Relaxed point defects in InSiTe3 (P-31m)

Each is one defect in a periodic cell, named by the atoms that it adds and removes. Nearby atoms may have rearranged, and its site needn't be the most stable one. Unless it was free, the lattice is the bulk crystal's, which may come from another functional.

One interstitial H atom (HIn10Si10Te30, charge +1), loosely relaxed in r2SCAN+rVV10:
51
Lattice="-3.5382 -6.1283 7.2124 -10.6146 6.1283 0 -10.6146 -6.1283 -7.2124" pbc="T T T"
Si -10.539 -6.042 -6.044
Te -11.784 -3.986 -5.331
Te -15.304 -2.048 -5.348
Te -18.753 0.023 -5.333
H -21.262 -2.163 -3.835
Te -6.022 -2.075 -2.084
Te -16.489 -8.187 -1.973
Te -20.082 -6.104 -1.955
Te -13.024 -6.114 -1.978
Te -16.485 -4.027 -1.978
Te -9.443 -4.026 -1.971
Te -20.025 -2.046 -1.998
Te -12.943 -2.04 -1.953
Te -12.986 -10.187 -1.936
Te -16.537 0.026 -1.923
Te -9.515 0.026 -1.937
Te -12.94 2.12 -1.907
Si -17.677 -6.105 -1.222
Si -10.628 -6.102 -1.238
Si -14.133 0.029 -1.179
Si -7.105 0.038 -1.238
In -3.815 -2.076 -0.266
In -14.156 -8.135 -0.064
In -21.209 -4.072 -0.071
In -14.114 -4.06 -0.066
In -17.665 -10.168 -0.047
In -7.122 -4.1 -0.042
In -17.549 -2.048 -0.001
In -10.606 -2.033 -0.03
In -10.555 2.026 0.005
Si -17.66 -6.103 1.089
Si -10.592 -6.131 1.073
Si -14.118 0.043 1.132
Si -7.043 -0.005 1.072
Te -11.795 -8.2 1.816
Te -15.262 -6.08 1.831
Te -8.19 -6.146 1.829
Te -18.849 -4.013 1.827
Te -4.708 -3.994 1.838
Te -8.235 -2.067 1.85
Te -4.62 -0.038 1.767
Te -11.775 -4.056 1.853
Te -15.26 -2.054 1.9
Te -11.719 0.028 1.885
Te -8.196 2.083 1.87
Te -11.699 4.109 1.993
Te -9.413 -4.036 5.242
Te -5.934 -6.119 5.315
Te -12.953 -2.079 5.317
Si -14.149 -0.009 6.072
In -10.573 -2.023 7.164

One interstitial H atom (HIn10Si10Te30, charge -1), loosely relaxed in r2SCAN+rVV10:
51
Lattice="-3.5382 -6.1283 7.2124 -10.6146 6.1283 0 -10.6146 -6.1283 -7.2124" pbc="T T T"
Si -10.605 -6.136 -5.487
Te -15.322 -2.064 -5.394
Te -18.625 0.006 -5.361
Te -11.889 -3.885 -5.335
H -10.591 -6.126 -3.996
Te -16.487 -8.198 -1.993
Te -20.079 -6.123 -1.984
Te -16.5 -4.032 -1.985
Te -20.036 -2.083 -1.953
Te -13.026 -6.143 -1.938
Te -9.439 -4.036 -1.95
Te -12.961 -2.063 -1.948
Te -5.87 -2.074 -1.936
Te -16.551 -0.006 -1.946
Te -9.485 0.02 -1.913
Te -12.97 2.065 -1.946
Te -13.023 -10.279 -1.811
Si -17.68 -6.123 -1.251
Si -10.62 -6.129 -1.222
Si -14.157 0.005 -1.18
Si -7.078 0 -1.184
In -21.227 -4.099 -0.059
In -14.153 -4.07 -0.065
In -7.082 -4.09 -0.055
In -17.68 -2.04 -0.055
In -14.147 -8.191 -0.039
In -3.528 -2.055 0.001
In -10.62 -2.044 -0.033
In -10.618 2.052 0.007
Si -17.672 -6.117 1.06
Si -10.615 -6.137 1.094
Si -14.152 0 1.128
Si -7.066 0.006 1.127
Te -15.274 -6.086 1.816
Te -8.214 -6.126 1.843
Te -18.844 -4.033 1.827
Te -11.784 -8.209 1.869
Te -11.808 -4.059 1.86
Te -4.774 -4.074 1.869
Te -15.333 -2.078 1.871
Te -8.255 -2.08 1.859
Te -11.754 -0.041 1.875
Te -4.672 0.012 1.867
Te -8.25 2.081 1.884
Te -11.896 3.875 1.92
Te -9.429 -4.056 5.266
Te -5.867 -6.151 5.422
Te -13.014 -2.02 5.415
Si -14.167 -0.016 6.504
In -7.051 -4.075 7.161
In -10.617 -2.027 7.161

One interstitial H atom (HIn10Si10Te30, atomic moments summing to 0.6 μB), loosely relaxed in r2SCAN+rVV10:
51
Lattice="-3.5382 -6.1283 7.2124 -10.6146 6.1283 0 -10.6146 -6.1283 -7.2124" pbc="T T T"
Si -10.614 -6.144 -5.535
Te -15.317 -2.053 -5.35
Te -18.64 -0.012 -5.361
Te -11.882 -3.902 -5.338
H -10.577 -6.116 -4.032
Te -16.49 -8.203 -1.974
Te -20.086 -6.127 -1.97
Te -16.507 -4.04 -1.975
Te -20.034 -2.079 -1.955
Te -5.874 -2.074 -1.951
Te -13.02 -6.132 -1.939
Te -9.437 -4.041 -1.947
Te -12.958 -2.063 -1.947
Te -16.553 -0.001 -1.943
Te -9.484 0.005 -1.926
Te -12.972 2.073 -1.945
Te -13.012 -10.26 -1.805
Si -17.687 -6.126 -1.235
Si -10.615 -6.127 -1.202
Si -14.157 0.005 -1.186
Si -7.077 -0.002 -1.194
In -21.201 -4.085 -0.058
In -14.153 -4.064 -0.064
In -7.079 -4.085 -0.057
In -17.676 -2.037 -0.054
In -14.156 -8.149 -0.038
In -3.561 -2.071 -0.001
In -10.616 -2.046 -0.032
In -10.623 2.011 -0.007
Si -17.675 -6.111 1.077
Si -10.61 -6.132 1.117
Si -14.153 -0.006 1.124
Si -7.067 0.005 1.117
Te -15.281 -6.082 1.842
Te -8.202 -6.127 1.847
Te -18.858 -4.033 1.846
Te -11.785 -8.213 1.868
Te -11.81 -4.054 1.87
Te -4.759 -4.075 1.885
Te -15.334 -2.083 1.871
Te -8.253 -2.08 1.854
Te -11.757 -0.037 1.886
Te -4.67 0.01 1.869
Te -8.258 2.081 1.872
Te -11.885 3.889 1.912
Te -9.425 -4.056 5.257
Te -5.872 -6.148 5.441
Te -13.014 -2.027 5.418
Si -14.154 -0.007 6.418
In -7.078 -4.065 7.168
In -10.596 -2.057 7.152

One interstitial Mg atom (In10MgSi10Te30, charge +2), relaxed in r2SCAN+rVV10:
51
Lattice="-3.5382 -6.1283 7.2124 -10.6146 6.1283 0 -10.6146 -6.1283 -7.2124" pbc="T T T"
Si -10.609 -6.072 -6.016
Te -18.78 0.012 -5.384
Te -11.808 -4 -5.295
Te -15.36 -2.12 -5.316
Mg -7.115 -4.065 -3.601
Te -16.574 -8.22 -1.971
Te -19.969 -2.071 -1.957
Te -13.03 -10.173 -1.944
Te -20.1 -6.158 -1.935
Te -13.013 -6.135 -1.912
Te -16.521 -4.043 -1.893
Te -12.938 -2.062 -1.896
Te -9.527 -0.026 -1.922
Te -12.954 2.124 -1.906
Te -9.441 -4.047 -1.836
Te -5.872 -2.114 -1.847
Te -16.536 0.017 -1.85
Si -10.608 -6.177 -1.171
Si -17.712 -6.127 -1.162
Si -14.104 0.038 -1.16
Si -7.131 -0.025 -1.206
In -21.255 -4.092 -0.174
In -14.293 -8.193 -0.111
In -14.138 -4.092 -0.019
In -17.704 -2.049 0.005
In -3.54 2.006 -0.011
In -10.584 2.064 -0.004
In -3.389 -2.07 0.125
In -10.667 -1.929 0.086
In -7.066 -4.056 0.163
Si -10.563 -6.119 1.148
Si -7.063 -0.008 1.108
Si -17.688 -6.195 1.152
Si -14.158 0.016 1.154
Te -11.803 -8.212 1.809
Te -15.276 -6.154 1.859
Te -8.184 -6.185 1.933
Te -18.871 -4.088 1.878
Te -11.797 -4.058 1.893
Te -15.328 -2.081 1.881
Te -8.295 -2.036 1.931
Te -4.669 -0.019 1.874
Te -11.769 0.07 1.937
Te -8.231 2.089 1.859
Te -4.707 -4.033 1.954
Te -11.705 4.072 1.984
Te -9.412 -4.135 5.217
Te -12.944 -2.073 5.32
Te -5.939 -6.167 5.359
Si -14.148 -0.006 6.095
In -10.525 -2.157 7.099

One interstitial Mg atom (In10MgSi10Te30), loosely relaxed in r2SCAN+rVV10:
51
Lattice="-3.5382 -6.1283 7.2124 -10.6146 6.1283 0 -10.6146 -6.1283 -7.2124" pbc="T T T"
Si -10.631 -6.13 -6.105
Te -11.886 -4.061 -5.419
Te -15.06 -2.093 -5.137
Te -19.075 0.412 -4.99
Te -13.061 -10.179 -2.019
Te -19.996 -1.978 -1.99
Te -16.494 -8.16 -1.931
Te -12.988 -6.128 -1.894
Te -20.011 -5.986 -1.915
Te -16.449 -4.014 -1.884
Te -5.876 -2.123 -1.876
Te -12.884 -2.043 -1.888
Te -16.561 -0.01 -1.891
Te -9.445 -0.011 -1.909
Te -12.974 2.05 -1.894
Te -9.454 -3.949 -1.84
Si -17.629 -6.083 -1.106
Si -10.593 -6.063 -1.149
Si -14.167 -0.012 -1.147
Si -7.063 -0.036 -1.141
In -21.377 -3.806 -0.253
In -7.451 3.752 -0.24
In -14.169 -8.179 -0.014
In -7.058 -4.105 0.044
In -14.064 -4.035 -0.03
In -17.693 -2.065 -0.008
In -3.541 -2.04 0.005
In -10.649 1.988 0.006
In -10.583 -2.001 0.063
Mg -20.323 -6.378 0.982
Si -17.455 -6.14 1.226
Si -10.572 -6.094 1.161
Si -14.161 -0.015 1.163
Si -7.072 -0.018 1.178
Te -11.703 -8.205 1.902
Te -8.176 -6.189 1.903
Te -15.066 -6.091 1.899
Te -4.717 -4.06 1.923
Te -11.747 -4.026 1.936
Te -15.353 -2.1 1.88
Te -8.226 -2.106 1.938
Te -11.769 -0.009 1.939
Te -4.667 0.019 1.881
Te -11.785 4.046 1.882
Te -18.784 -4.135 1.997
Te -8.344 1.959 2.013
Te -13.2 -2.159 5.083
Te -9.413 -4.125 5.209
Te -5.961 -6.127 5.302
Si -14.16 -0.038 6.001
In -7.132 -4.066 7.133

One interstitial Mg atom (In10MgSi10Te30, charge +1, atomic moments summing to 0.6 μB), loosely relaxed in r2SCAN+rVV10:
51
Lattice="-3.5382 -6.1283 7.2124 -10.6146 6.1283 0 -10.6146 -6.1283 -7.2124" pbc="T T T"
Si -10.646 -6.131 -6.11
Te -11.865 -4.055 -5.4
Te -15.067 -2.11 -5.135
Te -19.069 0.362 -5.015
Te -13.059 -10.167 -2.021
Te -19.999 -1.989 -1.982
Te -16.507 -8.171 -1.922
Te -13 -6.128 -1.898
Te -16.487 -4.028 -1.878
Te -5.887 -2.131 -1.887
Te -12.89 -2.049 -1.891
Te -16.566 -0.008 -1.887
Te -9.462 0.006 -1.892
Te -12.984 2.05 -1.899
Te -20.048 -6.039 -1.833
Te -9.448 -3.954 -1.849
Si -10.602 -6.064 -1.161
Si -17.623 -6.103 -1.064
Si -14.169 -0.018 -1.148
Si -7.07 -0.048 -1.149
In -21.403 -3.795 -0.242
In -14.169 -8.165 -0.011
In -7.068 -4.097 0.035
In -14.069 -4.031 -0.031
In -17.687 -2.054 -0.009
In -3.55 -2.044 0
In -10.694 1.981 0.01
In -10.588 -2.011 0.058
Mg -20.291 -6.373 1.035
Si -10.574 -6.093 1.15
Si -14.162 -0.005 1.163
Si -7.058 0 1.168
Si -17.444 -6.14 1.266
Te -11.7 -8.207 1.898
Te -8.174 -6.169 1.886
Te -15.052 -6.083 1.915
Te -11.748 -4.028 1.932
Te -4.728 -4.048 1.912
Te -15.344 -2.097 1.881
Te -8.236 -2.069 1.946
Te -11.767 -0.007 1.937
Te -4.659 0.026 1.884
Te -8.295 2.052 1.932
Te -11.796 4.045 1.876
Te -18.785 -4.121 2.005
Te -13.163 -2.14 5.119
Te -9.385 -4.152 5.188
Te -5.963 -6.139 5.289
Si -14.169 -0.015 6.002
In -10.934 -2.435 6.87
In -7.098 -4.085 7.148

One interstitial Cu atom (CuIn10Si10Te30, charge +1), loosely relaxed in r2SCAN+rVV10:
51
Lattice="-3.5382 -6.1283 7.2124 -10.6146 6.1283 0 -10.6146 -6.1283 -7.2124" pbc="T T T"
In -17.531 -2.229 -7.054
Si -10.714 -6.129 -6.041
Te -11.848 -4.027 -5.295
Te -18.909 0.006 -5.285
Te -15.298 -2.063 -5.23
Te -19.989 -6.152 -2.094
Te -12.99 -10.241 -1.906
Te -16.487 -8.211 -1.883
Te -13.046 -6.131 -1.886
Te -9.462 -4.056 -1.905
Te -16.504 -4.033 -1.873
Te -20.061 -2.09 -1.889
Te -12.981 -2.059 -1.903
Te -5.94 -2.061 -1.913
Te -16.57 0.03 -1.9
Te -9.525 0.024 -1.909
Te -12.997 2.12 -1.915
Si -14.164 0.027 -1.156
Si -7.127 0.019 -1.165
Si -17.684 -6.12 -1.132
Si -10.652 -6.126 -1.142
Cu -22.156 -6.095 -0.692
In -14.16 -8.166 0.006
In -14.15 -4.066 0.013
In -7.107 -4.07 -0.003
In -3.611 -2.051 0.019
In -17.634 -1.997 0.009
In -10.64 -2.02 -0.004
In -10.631 2.082 -0.036
In -21.07 -3.856 0.177
Si -7.1 0.01 1.146
Si -17.683 -6.113 1.174
Si -10.633 -6.102 1.17
Si -14.16 0.037 1.155
Te -15.286 -6.109 1.908
Te -8.23 -6.125 1.896
Te -11.819 -4.02 1.916
Te -4.772 -4.04 1.923
Te -8.269 -2.077 1.888
Te -15.317 -2.049 1.927
Te -11.752 0.034 1.87
Te -4.7 0.031 1.89
Te -8.307 2.084 1.925
Te -11.854 4.029 1.911
Te -11.837 -8.169 1.961
Te -18.824 -4.021 1.981
Te -6.074 -6.136 5.293
Te -9.499 -4.01 5.29
Te -12.972 -1.964 5.292
Si -14.311 0.018 6.065
In -7.073 -4.089 7.198

One interstitial Cu atom (CuIn10Si10Te30, charge +3), relaxed in r2SCAN+rVV10:
51
Lattice="-3.5382 -6.1283 7.2124 -10.6146 6.1283 0 -10.6146 -6.1283 -7.2124" pbc="T T T"
In -14.116 -4.115 -7.188
Si -10.545 -6.032 -5.858
Te -15.386 -2.095 -5.357
Te -11.825 -3.978 -5.207
Te -18.699 0.19 -5.184
Cu -7.315 -3.967 -3.545
Te -20.119 -6.174 -1.971
Te -16.505 -4.03 -1.95
Te -5.978 -2.241 -2.035
Te -9.578 -0.032 -2
Te -13.026 -10.167 -1.874
Te -16.55 -8.22 -1.948
Te -13.024 -6.146 -1.877
Te -19.96 -2.079 -1.95
Te -13.002 -2.039 -1.938
Te -16.594 0.094 -1.913
Te -12.991 2.185 -1.876
Te -9.451 -4.061 -1.82
Si -7.154 -0.091 -1.365
Si -17.717 -6.11 -1.212
Si -14.162 0.07 -1.193
Si -10.619 -6.202 -1.137
In -21.22 -4.092 -0.152
In -14.296 -8.178 -0.026
In -14.14 -4.078 -0.022
In -17.695 -2.083 0.01
In -10.694 -1.957 0.01
In -10.58 2.019 -0.038
In -7.084 -4.08 0.151
In -3.246 -2.079 0.299
Si -7.05 -0.062 0.967
Si -17.697 -6.164 1.11
Si -14.19 0.029 1.139
Si -10.56 -6.123 1.188
Te -8.191 2.063 1.74
Te -4.689 -0.017 1.847
Te -11.781 -8.238 1.888
Te -8.161 -6.201 1.938
Te -15.296 -6.109 1.875
Te -18.889 -4.08 1.863
Te -11.806 -4.048 1.893
Te -15.332 -2.077 1.883
Te -8.322 -2.02 1.878
Te -11.785 0.073 1.887
Te -4.73 -4.027 1.966
Te -11.594 4.06 2.105
Te -9.335 -4.233 5.091
Te -12.939 -2.06 5.37
Te -5.889 -6.18 5.467
Si -14.092 0.006 6.236
In -10.429 -2.289 6.951

One interstitial Cu atom (CuIn10Si10Te30, charge -1), loosely relaxed in r2SCAN+rVV10:
51
Lattice="-3.5382 -6.1283 7.2124 -10.6146 6.1283 0 -10.6146 -6.1283 -7.2124" pbc="T T T"
In -14.145 -4.07 -7.177
Si -10.569 -6.106 -6.027
Te -11.785 -4.055 -5.263
Te -15.327 -2.067 -5.285
Te -18.822 -0.16 -5.178
Te -13.15 -10.143 -2.078
Te -19.995 -6.343 -2.142
Te -19.929 -1.924 -2.07
Te -13.013 -6.127 -1.871
Te -16.511 -4.053 -1.91
Te -12.966 -2.053 -1.893
Te -5.901 -2.093 -1.873
Te -16.533 0.008 -1.864
Te -9.488 0.034 -1.859
Te -16.467 -8.199 -1.841
Te -9.452 -4.048 -1.847
Te -12.946 2.097 -1.845
Si -17.701 -6.121 -1.15
Si -10.625 -6.139 -1.108
Si -14.144 0.021 -1.114
Si -7.086 -0.016 -1.124
In -21.196 -4.134 -0.723
In -14.121 -8.18 0.044
In -14.163 -4.071 0.007
In -7.073 -4.109 0.041
In -17.73 -2.046 0.029
In -10.631 -2.037 0.023
In -10.574 2.062 0.035
In -3.559 -2.062 0.051
Si -10.607 -6.169 1.214
Si -17.725 -6.107 1.173
Si -14.138 -0.002 1.196
Si -7.078 -0.018 1.185
Cu -21.187 -4.097 1.765
Te -15.31 -6.115 1.884
Te -11.811 -4.059 1.902
Te -4.754 -4.074 1.944
Te -15.32 -2.076 1.936
Te -8.239 -2.119 1.918
Te -11.741 0.01 1.931
Te -4.674 -0.011 1.921
Te -8.246 2.064 1.938
Te -11.782 4.067 1.915
Te -8.227 -6.142 1.976
Te -11.919 -8.122 2.105
Te -18.711 -3.987 2.105
Te -9.431 -4.086 5.319
Te -13.002 -2.063 5.271
Te -5.961 -6.139 5.382
Si -14.153 0.007 6.074
In -10.631 -2.04 7.178

One interstitial Cu atom (CuIn10Si10Te30, atomic moments summing to 0.6 μB), relaxed in r2SCAN+rVV10:
51
Lattice="-3.5382 -6.1283 7.2124 -10.6146 6.1283 0 -10.6146 -6.1283 -7.2124" pbc="T T T"
In -14.144 -4.084 -7.179
Si -10.582 -6.105 -6.03
Te -11.786 -4.045 -5.27
Te -15.342 -2.068 -5.295
Te -18.817 -0.144 -5.22
Te -13.142 -10.152 -2.051
Te -20.017 -6.317 -2.082
Te -19.934 -1.946 -2.034
Te -16.48 -8.203 -1.856
Te -13.021 -6.137 -1.87
Te -16.513 -4.046 -1.904
Te -9.449 -4.049 -1.857
Te -12.962 -2.067 -1.886
Te -5.897 -2.1 -1.881
Te -16.535 0.007 -1.864
Te -12.942 2.093 -1.853
Te -9.497 0.02 -1.849
Si -17.69 -6.119 -1.143
Si -10.631 -6.133 -1.111
Si -14.137 0.015 -1.121
Si -7.089 -0.026 -1.126
In -21.226 -4.126 -0.71
In -14.143 -8.168 0.039
In -14.156 -4.072 0.013
In -7.08 -4.099 0.025
In -3.553 -2.059 0.043
In -17.691 -2.039 0.019
In -10.625 -2.038 0.032
In -10.593 2.048 0.04
Si -10.603 -6.155 1.207
Si -17.718 -6.112 1.176
Si -14.137 0.005 1.188
Si -7.073 -0.016 1.184
Cu -21.194 -4.067 1.806
Te -8.209 -6.15 1.939
Te -15.306 -6.116 1.891
Te -11.803 -4.052 1.91
Te -4.754 -4.062 1.927
Te -15.318 -2.07 1.932
Te -8.241 -2.111 1.919
Te -11.74 0.007 1.931
Te -4.669 -0.004 1.921
Te -8.251 2.066 1.936
Te -11.782 4.066 1.915
Te -11.928 -8.104 2.086
Te -18.714 -3.978 2.069
Te -9.43 -4.094 5.32
Te -12.973 -2.076 5.306
Te -5.96 -6.145 5.368
Si -14.16 -0.01 6.077
In -10.613 -2.077 7.191

One interstitial Cu atom (CuIn10Si10Te30, charge +2, atomic moments summing to 0.7 μB), loosely relaxed in r2SCAN+rVV10:
51
Lattice="-3.5382 -6.1283 7.2124 -10.6146 6.1283 0 -10.6146 -6.1283 -7.2124" pbc="T T T"
In -14.116 -4.107 -7.202
Si -10.555 -6.048 -5.898
Te -15.375 -2.082 -5.357
Te -11.824 -3.99 -5.236
Te -18.725 0.155 -5.21
Cu -7.361 -3.949 -3.56
Te -20.095 -6.16 -1.967
Te -5.985 -2.226 -2.012
Te -19.974 -2.078 -1.953
Te -9.563 -0.026 -1.972
Te -13.012 -10.176 -1.886
Te -16.54 -8.224 -1.95
Te -13.025 -6.149 -1.886
Te -16.503 -4.036 -1.94
Te -12.99 -2.047 -1.923
Te -16.585 0.07 -1.89
Te -12.987 2.147 -1.876
Te -9.452 -4.05 -1.835
Si -7.144 -0.081 -1.321
Si -10.616 -6.187 -1.159
Si -17.7 -6.117 -1.2
Si -14.161 0.047 -1.166
In -21.215 -4.101 -0.135
In -14.265 -8.181 -0.035
In -14.142 -4.08 -0.022
In -17.692 -2.062 -0.005
In -10.679 -1.958 0.027
In -10.585 2.027 -0.019
In -7.069 -4.077 0.137
In -3.289 -2.089 0.237
Si -7.056 -0.044 1.004
Si -17.693 -6.146 1.115
Si -10.565 -6.123 1.163
Si -14.175 0.017 1.152
Te -11.788 -8.229 1.849
Te -4.68 -0.023 1.838
Te -8.199 2.072 1.774
Te -8.175 -6.189 1.926
Te -15.296 -6.113 1.873
Te -18.905 -4.072 1.872
Te -11.798 -4.051 1.889
Te -15.332 -2.081 1.892
Te -8.298 -2.034 1.892
Te -11.774 0.054 1.906
Te -4.715 -4.031 1.968
Te -11.629 4.055 2.064
Te -9.35 -4.207 5.144
Te -5.898 -6.185 5.438
Te -12.932 -2.065 5.372
Si -14.105 0.002 6.204
In -10.445 -2.233 6.995

One interstitial O atom (In10OSi10Te30, charge -2), loosely relaxed in r2SCAN+rVV10:
51
Lattice="-3.5382 -6.1283 7.2124 -10.6146 6.1283 0 -10.6146 -6.1283 -7.2124" pbc="T T T"
Si -10.598 -6.125 -5.303
Te -11.872 -3.888 -5.319
Te -15.329 -2.077 -5.348
Te -18.636 0.015 -5.334
O -10.595 -6.106 -3.615
Te -16.499 -8.204 -1.931
Te -20.061 -6.142 -1.937
Te -13.169 -6.129 -1.905
Si -10.592 -6.11 -1.932
Te -16.484 -4.037 -1.888
Te -9.313 -3.874 -1.938
Te -19.929 -2.214 -1.92
Te -12.964 -2.07 -1.905
Te -5.832 -2.06 -1.895
Te -16.534 -0.005 -1.901
Te -9.476 0.038 -1.886
Te -12.96 2.07 -1.906
Te -13.033 -10.298 -1.78
Si -17.676 -6.126 -1.169
Si -7.071 -0.001 -1.156
Si -14.144 0.003 -1.148
In -14.108 -8.181 -0.013
In -21.236 -4.069 -0.034
In -14.139 -4.094 0.013
In -7.071 -4.09 -0.007
In -10.604 -2.061 -0.006
In -17.69 -2.034 0.017
In -3.516 -2.026 0.023
In -10.596 2.062 0.018
Si -10.594 -6.118 0.563
Si -17.67 -6.122 1.14
Si -14.134 0.004 1.161
Si -7.062 0.009 1.153
Te -11.713 -8.092 1.749
Te -8.309 -6.115 1.746
Te -11.743 -4.14 1.751
Te -15.288 -6.112 1.912
Te -18.857 -4.051 1.905
Te -4.751 -4.062 1.904
Te -15.325 -2.063 1.919
Te -8.241 -2.059 1.92
Te -11.729 -0.04 1.894
Te -4.672 0.02 1.901
Te -8.234 2.086 1.909
Te -11.875 3.893 1.94
Te -9.42 -4.064 5.284
Te -5.829 -6.142 5.463
Te -13.011 -1.993 5.454
Si -14.15 -0.007 6.632
In -7.048 -4.081 7.186
In -10.608 -2.03 7.177

One interstitial O atom (In10OSi10Te30), loosely relaxed in r2SCAN+rVV10:
51
Lattice="-3.5382 -6.1283 7.2124 -10.6146 6.1283 0 -10.6146 -6.1283 -7.2124" pbc="T T T"
Si -10.842 -6.001 -5.89
Te -12.111 -3.921 -5.299
Te -15.434 -1.938 -5.331
Te -18.206 -0.314 -5.315
O -9.467 -5.614 -5.091
Te -20.031 -6.081 -2.003
Te -16.493 -8.211 -1.907
Te -16.471 -4.039 -1.943
Te -20.029 -2.073 -1.906
Te -5.907 -2.113 -1.875
Te -16.538 0.034 -1.855
Te -12.931 -10.223 -1.751
Te -13.031 -6.153 -1.848
Te -9.467 -4.061 -1.844
Te -12.969 -2.062 -1.848
Te -9.549 -0.012 -1.839
Te -12.975 2.083 -1.836
Si -17.66 -6.112 -1.182
Si -10.632 -6.157 -1.106
Si -7.142 -0.06 -1.144
Si -14.149 0.015 -1.078
In -14.157 -4.082 0.012
In -17.642 -2.016 -0.043
In -14.159 -8.202 0.067
In -21.062 -4.146 0.064
In -7.111 -4.098 0.051
In -10.649 -2.079 0.086
In -3.566 -2.04 0.065
In -10.634 2.052 0.099
Si -17.65 -6.073 1.129
Si -10.638 -6.22 1.205
Si -14.14 0.021 1.229
Si -7.111 -0.03 1.166
Te -11.803 -8.337 1.948
Te -8.227 -6.168 1.918
Te -15.271 -6.11 1.915
Te -18.716 -3.945 1.905
Te -15.329 -2.062 1.927
Te -4.715 0.033 1.893
Te -8.215 2.098 1.853
Te -11.841 -4.131 1.961
Te -4.757 -4.044 1.961
Te -8.28 -2.103 1.951
Te -11.746 -0.005 1.98
Te -11.849 4.052 2.002
Te -9.477 -4.133 5.224
Te -13.131 -2.068 5.297
Te -5.964 -6.137 5.356
Si -14.213 0.024 6.215
In -10.717 -2.096 6.874
In -7.184 -4.059 7.142

One interstitial O atom (In10OSi10Te30, charge +2), loosely relaxed in r2SCAN+rVV10:
51
Lattice="-3.5382 -6.1283 7.2124 -10.6146 6.1283 0 -10.6146 -6.1283 -7.2124" pbc="T T T"
Si -10.469 -6.074 -6.064
O -19.537 0.169 -5.558
Te -17.799 -1.13 -5.365
Te -11.773 -4.032 -5.327
Te -15.102 -2.314 -5.143
Te -20.032 -5.923 -2.211
Te -13.035 -10.11 -1.994
Te -19.958 -1.834 -2.007
Te -16.504 -8.172 -1.929
Te -13.056 -6.078 -1.892
Te -9.431 -3.939 -1.854
Te -5.925 -2.029 -1.876
Te -13.024 2.106 -1.895
Te -16.584 -4 -1.76
Te -12.958 -2.049 -1.841
Te -16.547 0.107 -1.849
Te -9.526 0.082 -1.832
Si -17.749 -6.147 -1.144
Si -10.659 -5.996 -1.137
Si -14.15 0.028 -1.099
Si -7.127 0.042 -1.117
In -21.24 -3.802 -0.397
In -14.226 -8.093 0.032
In -14.146 -4.051 0.03
In -3.545 -2.043 0.008
In -17.643 -1.819 -0.044
In -10.676 2.093 0.049
In -7.114 -3.985 0.081
In -10.656 -2.004 0.068
Si -17.8 -6.237 1.179
Si -10.651 -6.142 1.173
Si -14.204 0.034 1.21
Si -7.018 0.087 1.194
Te -11.844 -8.255 1.836
Te -8.252 -6.172 1.941
Te -15.404 -6.02 1.928
Te -19.575 -4.568 1.901
Te -4.745 -3.994 1.942
Te -15.404 -2.072 1.92
Te -11.795 0.021 1.946
Te -4.63 -0.008 1.919
Te -11.748 4.131 1.908
Te -11.833 -4.07 1.965
Te -8.277 -1.973 1.957
Te -8.313 2.13 2.029
Te -13.166 -2.099 5.147
Te -9.331 -4.117 5.219
Te -5.932 -6.131 5.295
Si -14.153 0.051 6.048
In -10.655 -1.912 6.318
In -7.003 -4.156 7.172

One interstitial O atom (In10OSi10Te30, charge -1, atomic moments summing to 0.6 μB), loosely relaxed in r2SCAN+rVV10:
51
Lattice="-3.5382 -6.1283 7.2124 -10.6146 6.1283 0 -10.6146 -6.1283 -7.2124" pbc="T T T"
Te -18.646 0.013 -5.357
Si -10.599 -6.127 -5.296
Te -11.883 -3.907 -5.334
Te -15.328 -2.077 -5.341
O -10.595 -6.107 -3.616
Te -16.487 -8.202 -1.928
Te -20.059 -6.154 -1.944
Te -13.162 -6.13 -1.873
Si -10.595 -6.111 -1.938
Te -16.485 -4.04 -1.896
Te -9.313 -3.891 -1.893
Te -19.928 -2.2 -1.896
Te -12.944 -2.091 -1.917
Te -5.856 -2.063 -1.891
Te -16.54 -0.002 -1.907
Te -9.472 0.028 -1.888
Te -12.965 2.069 -1.932
Te -13.025 -10.277 -1.795
Si -17.672 -6.126 -1.166
Si -14.137 -0.009 -1.183
Si -7.075 0.001 -1.13
In -14.129 -8.175 0.012
In -21.225 -4.076 -0.043
In -14.148 -4.077 0.022
In -7.051 -4.097 0.018
In -17.667 -2.037 0.024
In -10.606 -2.045 0.014
In -3.532 -2.023 -0.004
In -10.593 2.052 -0.013
Si -10.599 -6.123 0.628
Si -17.677 -6.122 1.143
Si -14.131 0.002 1.132
Si -7.061 0.018 1.185
Te -11.724 -8.105 1.771
Te -8.296 -6.121 1.762
Te -11.75 -4.135 1.769
Te -15.293 -6.099 1.925
Te -4.728 -4.06 1.898
Te -18.869 -4.049 1.904
Te -15.321 -2.056 1.92
Te -8.238 -2.058 1.937
Te -11.734 -0.023 1.886
Te -4.658 0.017 1.908
Te -8.252 2.103 1.911
Te -11.876 3.906 1.896
Te -9.425 -4.072 5.286
Te -5.836 -6.136 5.445
Te -12.996 -1.993 5.431
Si -14.143 -0.001 6.57
In -7.068 -4.081 7.173
In -10.596 -2.043 7.173
